Relaxed surfaces of Mn3Sn2Pd5 (R-3m)

Miller indices refer to the conventional cell with roughly a = 4.5 Å, c = 27.6 Å. A slab's termination, or an adsorbate's site, needn't be the most stable one. Unless it was free, the lattice is the bulk crystal's, which may come from another functional.

A (11-20) slab with O added as an adsorbate (24 Mn, 1 O, 40 Pd and 16 Sn atoms), relaxed in r2SCAN with the first 40 atoms held:
81
Lattice="7.7808 0 0 -2.5936 18.3888 0 0 0 21.0184" pbc="T T F"
Sn 5.188 1.884 5.692
Sn 5.186 7.311 5.692
Sn 0.001 11.078 5.692
Sn -0.001 16.505 5.692
Mn 0 0 5.909
Mn 2.589 3.666 5.902
Mn 0.004 5.529 5.902
Mn 2.594 9.194 5.909
Mn 5.183 12.86 5.902
Mn 2.598 14.723 5.902
Pd 2.652 0.848 6.038
Pd 5.187 4.597 6.02
Pd -0.058 8.346 6.038
Pd 5.245 10.043 6.038
Pd 0 13.792 6.02
Pd 2.535 17.54 6.038
Pd -0.074 2.828 6.057
Pd 2.667 6.366 6.057
Pd 2.52 12.023 6.057
Pd 5.261 15.561 6.057
Pd 6.415 0.965 8.127
Sn 1.28 1.834 8.109
Pd 3.911 2.744 8.128
Pd 1.297 4.597 8.095
Pd 6.464 6.451 8.128
Sn 1.314 7.36 8.109
Pd 3.959 8.23 8.127
Pd 1.228 10.159 8.127
Sn 3.874 11.028 8.109
Pd -1.277 11.938 8.128
Pd 3.89 13.792 8.095
Pd 1.277 15.645 8.128
Sn 3.907 16.555 8.109
Pd -1.228 17.424 8.127
Mn 3.89 0 8.198
Mn 6.457 3.751 8.183
Mn 3.918 5.443 8.183
Mn -1.297 9.194 8.198
Mn 1.269 12.946 8.183
Mn -1.269 14.637 8.183
Mn 0.012 0.008 10.305
Mn 2.578 3.767 10.328
Mn 0.03 5.46 10.33
Mn 2.593 9.208 10.311
Mn 5.165 12.942 10.336
Pd 2.544 0.981 10.382
Sn 5.19 1.84 10.403
Pd 0.035 2.764 10.383
Pd 5.198 4.61 10.419
Pd 2.575 6.461 10.387
Sn 5.204 7.372 10.406
Pd 0.069 8.249 10.386
Pd 5.11 10.168 10.388
Sn -0.014 11.05 10.41
Pd 2.593 11.97 10.415
Pd 0.002 13.801 10.358
Mn 2.627 14.655 10.355
Pd 5.216 15.629 10.414
Sn 0.038 16.558 10.409
Pd 2.675 17.394 10.436
Pd 6.587 0.89 12.475
Pd 3.843 2.867 12.453
Pd 1.312 4.63 12.491
Pd 6.566 6.385 12.46
Pd 3.829 8.364 12.473
Pd 1.348 10.048 12.472
Pd -1.414 11.951 12.463
Pd 3.937 13.811 12.488
Pd 1.472 15.739 12.523
Pd -1.305 17.613 12.455
Mn 3.943 0.074 12.597
Mn 6.5 3.692 12.611
Mn 3.908 5.559 12.613
Mn 6.474 9.191 12.601
Mn 1.285 12.897 12.675
Mn -1.248 14.706 12.671
Sn 1.329 1.932 12.821
Sn 1.3 7.332 12.823
Sn 3.848 11.097 12.823
Sn 4.003 16.538 12.811
O 0.308 14.207 13.583

A (11-20) slab with CO added as an adsorbate (1 C, 24 Mn, 1 O, 40 Pd and 16 Sn atoms, net moment 0.6 μB), relaxed in r2SCAN with the first 40 atoms held:
82
Lattice="7.7808 0 0 -2.5936 18.3888 0 0 0 21.0184" pbc="T T F"
Sn 5.188 1.884 5.692
Sn 5.186 7.311 5.692
Sn 0.001 11.078 5.692
Sn -0.001 16.505 5.692
Mn 0 0 5.909
Mn 2.589 3.666 5.902
Mn 0.004 5.529 5.902
Mn 2.594 9.194 5.909
Mn 5.183 12.86 5.902
Mn 2.598 14.723 5.902
Pd 2.652 0.848 6.038
Pd 5.187 4.597 6.02
Pd -0.058 8.346 6.038
Pd 5.245 10.043 6.038
Pd 0 13.792 6.02
Pd 2.535 17.54 6.038
Pd -0.074 2.828 6.057
Pd 2.667 6.366 6.057
Pd 2.52 12.023 6.057
Pd 5.261 15.561 6.057
Pd 6.415 0.965 8.127
Sn 1.28 1.834 8.109
Pd 3.911 2.744 8.128
Pd 1.297 4.597 8.095
Pd 6.464 6.451 8.128
Sn 1.314 7.36 8.109
Pd 3.959 8.23 8.127
Pd 1.228 10.159 8.127
Sn 3.874 11.028 8.109
Pd -1.277 11.938 8.128
Pd 3.89 13.792 8.095
Pd 1.277 15.645 8.128
Sn 3.907 16.555 8.109
Pd -1.228 17.424 8.127
Mn 3.89 0 8.198
Mn 6.457 3.751 8.183
Mn 3.918 5.443 8.183
Mn -1.297 9.194 8.198
Mn 1.269 12.946 8.183
Mn -1.269 14.637 8.183
Mn 2.564 3.744 10.329
Mn 0.021 5.442 10.333
Mn 2.588 9.188 10.317
Mn 5.154 12.941 10.339
Mn 5.181 18.378 10.316
Pd 2.526 0.948 10.386
Sn 5.17 1.828 10.403
Pd 0.02 2.742 10.383
Pd 5.181 4.596 10.419
Pd 2.569 6.441 10.387
Sn 5.199 7.358 10.408
Pd 0.064 8.224 10.39
Pd 5.108 10.15 10.388
Sn -0.024 11.022 10.405
Pd 2.609 11.939 10.379
Pd -0.01 13.782 10.406
Mn 2.598 14.641 10.352
Pd 5.174 15.626 10.395
Sn 0.018 16.53 10.415
Pd 2.64 17.395 10.404
Pd 6.549 0.855 12.474
Pd 3.82 2.837 12.455
Pd 1.297 4.6 12.492
Pd 6.554 6.368 12.461
Pd 3.827 8.343 12.479
Pd 1.349 10.038 12.474
Pd -1.388 12.001 12.45
Pd 3.869 13.791 12.49
Pd -1.348 17.563 12.471
Mn 3.904 0.041 12.601
Mn 6.482 3.669 12.608
Mn 3.894 5.534 12.615
Mn 6.476 9.189 12.604
Mn 1.286 12.84 12.583
Mn -1.325 14.715 12.628
Pd 1.349 15.62 12.621
Sn 1.299 1.896 12.814
Sn 1.293 7.31 12.821
Sn 3.875 11.073 12.817
Sn 3.904 16.51 12.808
C 0.09 15.009 14.147
O 0.264 14.997 15.298

A (11-20) slab with CO added as an adsorbate (1 C, 24 Mn, 1 O, 40 Pd and 16 Sn atoms, net moment 0.2 μB), relaxed in r2SCAN with the first 40 atoms held:
82
Lattice="7.7808 0 0 -2.5936 18.3888 0 0 0 21.0184" pbc="T T F"
Sn 5.188 1.884 5.692
Sn 5.186 7.311 5.692
Sn 0.001 11.078 5.692
Sn -0.001 16.505 5.692
Mn 0 0 5.909
Mn 2.589 3.666 5.902
Mn 0.004 5.529 5.902
Mn 2.594 9.194 5.909
Mn 5.183 12.86 5.902
Mn 2.598 14.723 5.902
Pd 2.652 0.848 6.038
Pd 5.187 4.597 6.02
Pd -0.058 8.346 6.038
Pd 5.245 10.043 6.038
Pd 0 13.792 6.02
Pd 2.535 17.54 6.038
Pd -0.074 2.828 6.057
Pd 2.667 6.366 6.057
Pd 2.52 12.023 6.057
Pd 5.261 15.561 6.057
Pd 6.415 0.965 8.127
Sn 1.28 1.834 8.109
Pd 3.911 2.744 8.128
Pd 1.297 4.597 8.095
Pd 6.464 6.451 8.128
Sn 1.314 7.36 8.109
Pd 3.959 8.23 8.127
Pd 1.228 10.159 8.127
Sn 3.874 11.028 8.109
Pd -1.277 11.938 8.128
Pd 3.89 13.792 8.095
Pd 1.277 15.645 8.128
Sn 3.907 16.555 8.109
Pd -1.228 17.424 8.127
Mn 3.89 0 8.198
Mn 6.457 3.751 8.183
Mn 3.918 5.443 8.183
Mn -1.297 9.194 8.198
Mn 1.269 12.946 8.183
Mn -1.269 14.637 8.183
Mn 7.774 0.002 10.318
Mn 2.56 3.737 10.328
Mn 2.601 9.186 10.318
Mn 5.162 12.941 10.33
Mn 2.616 14.64 10.332
Pd 2.517 0.951 10.385
Sn 5.168 1.837 10.412
Pd -0.005 2.762 10.403
Pd 5.176 4.592 10.393
Mn 0.009 5.449 10.356
Pd 2.572 6.436 10.377
Sn 5.219 7.34 10.425
Pd 0.063 8.201 10.412
Pd 5.127 10.149 10.383
Sn -0.01 11.016 10.406
Pd 2.616 11.941 10.385
Pd -0.002 13.787 10.42
Pd 5.161 15.642 10.389
Sn 0.012 16.547 10.406
Pd 2.656 17.427 10.392
Pd 6.529 0.839 12.483
Pd 3.791 2.795 12.453
Pd 1.322 4.597 12.485
Pd 3.872 8.347 12.485
Pd 1.376 10.049 12.475
Pd -1.362 12.028 12.454
Pd 3.891 13.793 12.491
Pd 1.368 15.56 12.462
Pd -1.361 17.537 12.476
Mn 6.454 3.64 12.628
Mn 3.878 5.505 12.587
Pd 6.566 6.418 12.627
Mn -1.275 9.217 12.616
Mn 1.296 12.862 12.611
Mn -1.292 14.725 12.613
Mn 1.284 18.379 12.606
Sn 1.268 1.883 12.813
Sn 1.346 7.329 12.806
Sn 3.903 11.082 12.812
Sn 3.888 16.503 12.824
C 6.071 5.067 14.115
O 5.914 5.244 15.258

A (11-20) slab (24 Mn, 40 Pd and 16 Sn atoms), relaxed in r2SCAN with the first 40 atoms held:
80
Lattice="7.7808 0 0 -2.5936 18.3888 0 0 0 21.0184" pbc="T T F"
Sn 5.188 1.884 5.692
Sn 5.186 7.311 5.692
Sn 0.001 11.078 5.692
Sn -0.001 16.505 5.692
Mn 0 0 5.909
Mn 2.589 3.666 5.902
Mn 0.004 5.529 5.902
Mn 2.594 9.194 5.909
Mn 5.183 12.86 5.902
Mn 2.598 14.723 5.902
Pd 2.652 0.848 6.038
Pd 5.187 4.597 6.02
Pd -0.058 8.346 6.038
Pd 5.245 10.043 6.038
Pd 0 13.792 6.02
Pd 2.535 17.54 6.038
Pd -0.074 2.828 6.057
Pd 2.667 6.366 6.057
Pd 2.52 12.023 6.057
Pd 5.261 15.561 6.057
Pd 6.415 0.965 8.127
Sn 1.28 1.834 8.109
Pd 3.911 2.744 8.128
Pd 1.297 4.597 8.095
Pd 6.464 6.451 8.128
Sn 1.314 7.36 8.109
Pd 3.959 8.23 8.127
Pd 1.228 10.159 8.127
Sn 3.874 11.028 8.109
Pd -1.277 11.938 8.128
Pd 3.89 13.792 8.095
Pd 1.277 15.645 8.128
Sn 3.907 16.555 8.109
Pd -1.228 17.424 8.127
Mn 3.89 0 8.198
Mn 6.457 3.751 8.183
Mn 3.918 5.443 8.183
Mn -1.297 9.194 8.198
Mn 1.269 12.946 8.183
Mn -1.269 14.637 8.183
Mn 0.001 -0.002 10.317
Mn 2.566 3.748 10.334
Mn 0.026 5.444 10.334
Mn 2.593 9.193 10.317
Mn 5.159 12.943 10.335
Mn 2.619 14.639 10.335
Pd 2.526 0.961 10.391
Sn 5.17 1.833 10.407
Pd 0.019 2.744 10.389
Pd 5.185 4.596 10.422
Pd 2.574 6.447 10.389
Sn 5.204 7.359 10.407
Pd 0.068 8.229 10.39
Pd 5.117 10.156 10.39
Sn -0.018 11.026 10.407
Pd 2.61 11.94 10.389
Pd -0.001 13.791 10.421
Pd 5.168 15.641 10.388
Sn 0.017 16.553 10.408
Pd 2.662 17.425 10.389
Pd 6.544 0.846 12.476
Pd 3.816 2.825 12.46
Pd 1.295 4.595 12.496
Pd 6.555 6.367 12.461
Pd 3.83 8.344 12.477
Pd 1.355 10.04 12.477
Pd -1.371 12.018 12.461
Pd 3.887 13.791 12.496
Pd 1.366 15.563 12.462
Pd -1.357 17.539 12.479
Mn 6.478 3.664 12.613
Mn 3.894 5.527 12.614
Mn 6.483 9.192 12.606
Mn 1.29 12.859 12.612
Mn -1.294 14.722 12.615
Mn 1.296 18.386 12.608
Sn 1.296 1.881 12.821
Sn 1.296 7.31 12.822
Sn 3.889 11.076 12.821
Sn 3.889 16.505 12.821
